Relaxed surfaces of PtMg5Ca18O24 (P-1)

Miller indices refer to the conventional cell with roughly a = 7.3 Å, b = 8.9 Å, c = 9.8 Å, alpha = 77.1°, beta = 98.3°, gamma = 90.8°. A slab's termination, or an adsorbate's site, needn't be the most stable one. Unless it was free, the lattice is the bulk crystal's, which may come from another functional.

A (012) slab (54 Ca, 15 Mg, 72 O and 3 Pt atoms), relaxed in r2SCAN with the first 48 atoms held:
144
Lattice="7.3259 0 0 1.192 18.2384 0 0 0 26.7481" pbc="T T F"
O 0.719 5.302 12.149
O 2.18 8.218 12.135
Mg 4.311 9.057 12.15
O 6.364 9.786 12.125
Ca 1.391 10.462 12.138
O 3.64 11.321 12.145
Mg 5.775 11.919 12.13
Ca 2.677 13.589 12.144
O 1.831 15.828 12.144
Mg 7.236 0.224 12.179
O 2.045 0.822 12.164
Ca 4.294 1.68 12.171
O 6.647 2.357 12.184
Mg 1.374 3.086 12.159
O 3.505 3.925 12.174
Ca 5.794 4.586 12.155
Mg 2.843 6.071 12.154
O 4.966 6.84 12.16
Ca 7.217 7.556 12.154
O 7.892 12.45 12.155
O 5.046 14.553 12.165
Pt 7.102 15.191 12.154
Ca 4.2 16.792 12.164
O 6.311 17.931 12.154
O 4.251 9.145 14.339
O 7.108 15.172 14.301
O 1.211 18.192 14.317
O 1.416 3.044 14.401
O 2.841 6.08 14.426
Ca 3.489 11.394 14.442
O 5.685 12.136 14.37
Ca 7.87 12.862 14.388
Ca 4.914 14.414 14.437
Ca 1.979 15.921 14.419
Ca 6.356 17.476 14.377
Ca 2.19 0.75 14.462
Ca 6.543 2.262 14.547
Ca 3.594 3.817 14.505
Ca 0.658 5.324 14.487
Ca 5.029 6.876 14.536
Ca 2.083 8.344 14.482
Ca 6.449 9.869 14.462
O 2.732 13.658 14.498
O 4.157 16.694 14.523
O 4.362 1.546 14.607
O 5.791 4.567 14.623
O 7.214 7.602 14.554
O 1.322 10.593 14.585
Ca 2.711 6.154 7.346
Pt 7.198 7.644 7.315
Ca 7.257 0.027 7.443
Ca 1.274 3.112 7.407
O 0.41 5.504 7.405
O 5.16 6.856 7.414
O 1.909 8.41 7.386
Ca 4.323 9.094 7.359
O 6.629 9.746 7.407
O 2.239 1.118 7.487
O 6.361 2.238 7.483
O 3.698 3.962 7.477
O 3.453 11.358 7.505
Ca 5.726 12.106 7.47
Ca 7.251 15.061 7.453
Mg 5.682 4.807 7.639
Mg 1.38 10.636 7.646
O 8.041 12.774 7.561
O 4.89 14.289 7.589
O 2.216 15.756 7.55
O 6.316 17.093 7.562
Mg 4.239 1.931 7.663
Mg 2.782 13.566 7.737
Mg 4.315 16.297 7.727
O 4.322 1.645 9.723
O 5.761 4.615 9.726
O 2.821 6.112 9.725
O 1.348 10.556 9.717
O 7.321 0.019 9.827
Ca 2.171 0.813 9.76
Ca 6.525 2.323 9.802
O 1.365 3.116 9.839
Ca 3.527 3.912 9.818
Ca 0.614 5.408 9.8
Ca 5.043 6.894 9.803
Ca 2.039 8.299 9.762
O 4.269 9.082 9.758
Ca 6.496 9.75 9.781
Ca 3.549 11.305 9.829
O 2.77 13.612 9.814
Ca 1.974 15.965 9.849
O 4.174 16.669 9.78
O 5.724 12.079 9.888
Ca 7.892 12.824 9.915
Ca 4.986 14.341 9.913
Ca 6.344 17.491 9.86
O 7.212 7.578 10.049
O 7.141 15.149 10.004
O 2.34 0.653 16.779
Mg 4.47 1.266 16.758
O 6.599 1.816 16.773
Ca 1.379 2.954 16.764
O 3.741 3.901 16.795
Pt 5.792 4.556 16.766
O 0.513 5.218 16.789
Ca 2.887 6.157 16.779
O 5.008 7.284 16.786
Mg 7.121 7.824 16.783
O 1.925 8.419 16.806
Ca 4.17 9.282 16.78
O 6.537 9.944 16.798
Mg 1.268 10.693 16.774
O 3.374 11.52 16.794
Ca 5.679 12.179 16.765
O 7.949 12.896 16.763
Mg 2.721 13.654 16.77
O 4.848 14.448 16.766
Ca 7.118 15.146 16.752
O 2.086 15.813 16.763
Mg 4.204 16.633 16.761
O 6.252 17.381 16.752
Ca 1.286 18.052 16.754
O 4.395 1.473 18.899
O 5.796 4.546 18.883
O 7.197 7.616 18.929
O 4.175 16.676 18.94
Ca 6.558 2.199 18.959
O 1.433 3.016 19.041
Ca 3.632 3.767 19.031
Ca 0.633 5.33 19.032
Ca 5.033 6.898 18.977
O 1.289 10.66 18.96
O 2.73 13.671 18.978
O 7.114 15.169 19.047
Ca 2.236 0.696 19.053
O 2.832 6.076 19.06
Ca 2.03 8.398 19.079
O 4.225 9.188 19.121
Ca 6.439 9.908 19.094
Ca 3.454 11.439 19.106
O 5.676 12.172 19.081
Ca 7.886 12.904 19.068
Ca 4.903 14.43 19.066
Ca 2.01 15.898 19.084
Ca 6.349 17.428 19.062
O 1.233 18.144 19.098

A (11-1) slab (54 Ca, 15 Mg, 72 O and 3 Pt atoms), relaxed in r2SCAN:
144
Lattice="11.3754 0 0 2.1546 11.3872 0 0 0 31.0295" pbc="T T F"
O 11.898 9.213 7.313
Ca 10.277 10.613 7.589
O 6.334 0.465 8.234
Ca 10.968 7.592 8.267
Ca 4.581 1.829 8.478
O 9.263 8.946 8.829
O 3.395 9.023 8.945
Mg 12.98 9.739 8.859
O 2.827 3.203 9.104
Ca 0.845 4.295 9.267
Mg 7.708 10.291 9.442
O 11.467 11.306 9.458
O 3.75 0.134 9.65
O 10.4 5.658 9.627
Ca 7.48 1.367 9.884
Ca 2.876 7.218 9.914
Ca 8.475 7.13 10.014
O 12.217 8.21 10.14
Ca 1.85 1.348 10.168
O 5.413 2.787 10.346
O 11.296 2.773 10.444
Ca 4.776 9.694 10.511
O 6.829 8.57 10.591
Pt 3.799 4.11 10.7
Ca 10.506 9.665 10.762
Mg 9.53 4.111 11.011
O 1.998 5.242 11.018
O 8.644 11.027 11.148
O 7.719 5.338 11.196
O 2.958 10.935 11.337
Ca 10.336 0.875 11.372
Ca 11.394 6.611 11.526
Ca 5.814 6.687 11.544
Ca 4.586 0.933 11.649
O 8.528 2.377 11.765
O 3.758 7.902 11.899
O 9.458 7.929 11.969
Ca 6.568 3.58 12.192
O 2.686 1.998 12.272
Mg 7.714 9.368 12.335
Ca 0.944 3.417 12.413
Mg 2.05 9.287 12.43
O 4.715 4.875 12.518
O 11.624 10.41 12.662
O 10.393 4.745 12.759
O 5.897 10.39 12.791
Ca 7.547 0.564 13.056
Ca 2.861 6.068 13.1
Ca 1.752 0.262 13.236
Ca 8.54 6.107 13.181
O 5.501 1.81 13.548
O 11.139 1.735 13.563
O 12.392 7.424 13.55
O 6.721 7.388 13.699
Ca 4.812 8.632 13.892
Ca 10.457 8.738 13.914
Mg 3.65 2.769 14.041
Mg 9.452 3.013 13.984
O 8.782 10.269 14.056
O 1.928 4.213 14.325
O 7.594 4.218 14.279
O 2.852 9.801 14.359
Ca 11.381 5.595 14.7
Ca 6.82 11.199 14.712
Ca 12.411 11.261 14.701
Ca 5.662 5.5 14.788
O 3.751 6.848 15.109
O 2.773 1.144 15.236
O 8.507 1.293 15.151
O 9.372 6.959 15.162
Ca 0.846 2.437 15.515
Ca 6.534 2.437 15.515
Mg 1.924 8.13 15.515
Pt 7.612 8.13 15.515
O 10.295 3.729 15.793
O 4.562 3.58 15.879
O 5.851 9.302 15.868
O 11.472 9.413 15.92
Ca 9.561 10.76 16.241
Ca 2.812 4.999 16.329
Ca 8.403 5.061 16.318
Ca 3.842 10.666 16.329
O 11.141 0.66 16.704
O 12.371 6.459 16.671
O 5.475 0.655 16.751
Mg 3.616 1.86 17.045
Mg 9.418 2.105 16.988
O 6.441 5.991 16.973
Ca 4.766 7.523 17.115
Ca 10.411 7.628 17.138
O 8.502 8.873 17.331
O 1.93 3.139 17.466
O 7.567 3.063 17.481
O 2.831 8.837 17.479
Ca 11.317 4.612 17.794
Ca 6.683 10.154 17.848
Ca 12.362 10.193 17.929
Ca 5.521 4.309 17.974
O 9.326 5.87 18.238
O 2.675 0.128 18.271
O 3.599 5.85 18.367
O 10.508 11.385 18.511
Ca 0.749 1.456 18.616
Mg 1.798 6.973 18.6
Mg 7.509 6.893 18.695
Ca 6.5 1.293 18.838
O 10.382 2.875 18.757
O 5.765 8.332 19.06
O 11.465 8.358 19.13
O 4.541 2.496 19.264
Ca 8.482 3.941 19.381
Ca 3.829 9.65 19.504
Ca 9.409 9.574 19.485
Ca 2.733 3.998 19.657
O 12.265 5.325 19.692
O 7.504 10.923 19.833
O 6.579 5.234 19.881
Mg 3.538 0.763 20.019
O 13.225 11.018 20.012
Pt 9.269 0.763 20.329
Ca 4.717 6.595 20.268
O 8.394 7.69 20.438
Ca 10.447 6.566 20.518
O 1.773 2.1 20.586
O 7.656 2.086 20.684
Ca 11.218 3.525 20.862
O 3.006 8.05 20.889
Ca 6.748 9.131 21.016
Ca 5.588 3.507 21.145
Ca 12.347 9.043 21.116
O 9.318 4.74 21.38
O 4.823 10.603 21.402
O 3.756 4.954 21.571
Mg 7.515 5.969 21.587
Ca 0.848 0.578 21.762
O 10.241 1.671 21.926
O 11.828 7.238 22.085
Mg 2.243 6.522 22.17
O 5.96 7.315 22.2
Ca 8.487 3.045 22.552
O 6.734 4.408 22.796
Ca 4.255 8.668 22.762
Ca 4.946 5.648 23.441
O 3.325 7.048 23.716

A (011) slab (36 Ca, 10 Mg, 48 O and 2 Pt atoms), relaxed in r2SCAN with the first 52 atoms held:
96
Lattice="7.3259 0 0 1.3042 11.6006 0 0 0 31.2528" pbc="T T F"
Ca 4.182 2.996 11.774
O 7.108 9.394 11.839
O 6.535 3.611 12.055
Ca 1.979 10.035 12.246
Mg 1.262 4.29 12.322
O 4.157 10.702 12.649
O 3.393 5.054 12.67
Ca 6.356 11.478 12.826
Ca 5.682 5.668 12.916
O 7.233 0.558 13.056
O 7.932 6.328 13.195
Ca 2.078 1.231 13.506
Mg 2.73 7.031 13.506
O 4.854 7.734 13.817
O 4.25 1.903 13.955
Ca 7.105 8.394 14.096
Ca 6.431 2.584 14.185
O 2.068 9.008 14.342
O 1.304 3.36 14.362
Mg 4.199 9.772 14.689
Ca 3.482 4.027 14.766
O 6.252 10.451 14.956
O 5.679 4.668 15.172
Ca 1.279 11.066 15.238
Ca 7.872 5.418 15.348
O 2.224 0.251 15.585
O 2.728 6.135 15.594
Mg 4.358 0.805 15.809
O 6.476 1.283 16.043
Ca 4.917 6.822 16.011
O 7.101 7.481 16.316
Ca 1.26 2.332 16.487
Ca 1.971 8.191 16.545
O 4.139 8.981 16.733
O 3.63 3.208 16.89
Pt 5.685 3.797 17.134
Ca 6.337 9.597 17.134
O 7.74 4.386 17.377
O 1.21 10.213 17.534
Ca 3.377 11.004 17.722
Ca 2.784 5.262 17.78
O 4.269 0.113 17.951
O 4.894 6.311 18.224
Ca 6.453 0.772 18.256
Mg 7.012 6.789 18.458
O 1.316 1.459 18.673
O 1.82 7.343 18.682
Ca 3.498 2.176 18.919
Ca 4.07 8.129 19.029
O 5.692 2.926 19.095
O 6.423 8.744 19.311
Ca 0.562 3.567 19.501
Ca 5.204 10.552 7.721
O 7.155 11.29 8.041
Ca 0.565 0.476 8.279
O 2.842 0.834 8.289
Ca 4.999 1.812 8.814
O 7.189 2.431 9.078
Ca 2.009 3.214 9.349
O 4.202 3.856 9.563
O 5.237 9.82 9.678
Ca 6.427 4.523 9.937
Pt 7.218 10.338 9.944
O 1.288 5.143 10.299
O 1.796 11.237 10.28
Ca 3.451 5.932 10.53
Ca 2.842 0.117 10.559
O 5.678 6.506 10.818
O 4.983 1.159 10.917
Ca 7.891 7.283 11.008
Mg 7.155 1.576 11.203
O 1.938 2.274 11.396
O 2.705 7.848 11.539
Ca 4.863 8.613 11.581
O 2.74 4.192 19.883
Mg 1.2 9.523 19.89
O 3.278 10.288 19.94
Ca 4.962 4.939 19.995
Ca 5.54 10.847 20.159
O 7.133 5.622 20.386
O 7.848 11.506 20.458
Mg 1.304 0.589 20.568
Ca 2.002 6.431 20.777
O 3.452 1.287 21.037
O 4.198 6.798 21.131
Ca 6.269 7.579 21.346
Ca 5.739 1.847 21.389
O 0.735 2.529 21.603
Mg 2.818 3.157 21.669
O 1.021 8.296 21.731
O 4.82 3.841 22.166
Ca 7.213 4.51 22.54
Mg 4.273 5.68 22.786
O 2.153 5.444 22.963
O 6.251 6.376 23.355
Ca 0.994 7.257 23.617

A (001) slab (36 Ca, 10 Mg, 48 O and 2 Pt atoms), relaxed in r2SCAN with the first 60 atoms held:
96
Lattice="7.3259 0 0 -0.1122 8.8874 0 0 0 35.4922" pbc="T T F"
O 2.336 7.764 11.865
Ca 3.722 2.71 12.218
Ca 0.087 7.026 12.305
O 5.06 6.441 12.645
O 1.54 2.095 12.662
Ca 6.678 1.357 12.982
Mg 3.007 5.831 13.045
O 4.493 0.728 13.344
O 0.876 5.106 13.468
Ca 2.297 0.131 13.791
Ca 5.913 4.551 13.828
O 3.662 3.942 14.205
O 0.018 8.408 14.328
Mg 1.538 3.282 14.599
Ca 5.145 7.726 14.599
O 2.947 7.043 14.871
O 6.74 2.622 14.994
Ca 4.49 2.013 15.371
Ca 0.779 6.433 15.408
O 2.201 1.458 15.73
O 5.909 5.836 15.855
Mg 0.07 0.733 16.154
Ca 3.725 5.207 16.217
O 1.536 4.469 16.536
O 5.343 0.123 16.554
Ca 2.878 8.425 16.893
Ca 6.68 3.854 16.981
O 0.628 7.688 17.334
O 4.487 3.278 17.491
Mg 5.82 7.185 17.657
Ca 2.29 2.576 17.779
O 3.702 6.718 17.911
O 0.112 1.861 18.091
Ca 1.592 5.75 18.512
Ca 5.239 1.269 18.622
O 3.058 0.688 19.045
O 6.548 4.915 18.995
Pt 4.493 4.376 19.335
Ca 0.774 8.82 19.335
O 5.928 8.064 19.624
O 2.438 3.837 19.674
Ca 3.747 7.483 20.047
Ca 0.068 3.002 20.158
O 1.548 6.891 20.578
O 5.284 2.034 20.758
Ca 6.696 6.176 20.89
Mg 3.166 1.567 21.012
O 4.499 5.474 21.179
O 1.032 1.064 21.336
Ca 2.306 4.898 21.689
Ca 6.108 0.327 21.776
O 0.124 4.283 22.133
O 3.643 8.629 22.116
Ca 5.261 3.545 22.453
Mg 1.59 8.019 22.516
O 3.077 2.916 22.814
O 6.785 7.294 22.939
Ca 0.881 2.319 23.261
Ca 4.496 6.739 23.298
O 2.246 6.13 23.676
Ca 0.478 1.62 7.757
O 5.846 0.947 8.174
Ca 3.812 0.19 8.529
O 1.427 8.73 8.569
Ca 6.59 7.831 9.235
O 0.448 2.592 9.604
O 4.401 7.239 9.556
Pt 5.793 2.119 9.948
Ca 2.263 6.516 9.967
O 0.058 5.96 10.264
O 3.903 1.268 10.421
Ca 5.149 5.229 10.588
Ca 1.54 0.826 10.733
O 2.991 4.786 11.214
O 6.59 8.757 11.238
Ca 0.838 3.991 11.345
Mg 4.447 8.348 11.566
O 5.902 3.287 11.715
O 6.043 1.702 23.775
Ca 3.823 1.068 23.979
O 1.631 0.405 24.42
Mg 0.05 5.479 24.356
O 5.305 4.738 24.453
Ca 3.067 4.169 24.829
Ca 6.646 8.547 24.904
O 4.435 8.196 25.213
Mg 5.954 3.006 25.346
O 0.702 3.564 25.254
Ca 2.356 7.485 25.565
O 3.962 2.36 25.968
O 0.294 6.792 26.047
Ca 1.544 1.756 26.426
Mg 4.496 0.595 26.799
O 6.594 0.793 26.993
O 2.422 8.869 27.441
Ca 0.351 8.006 27.823
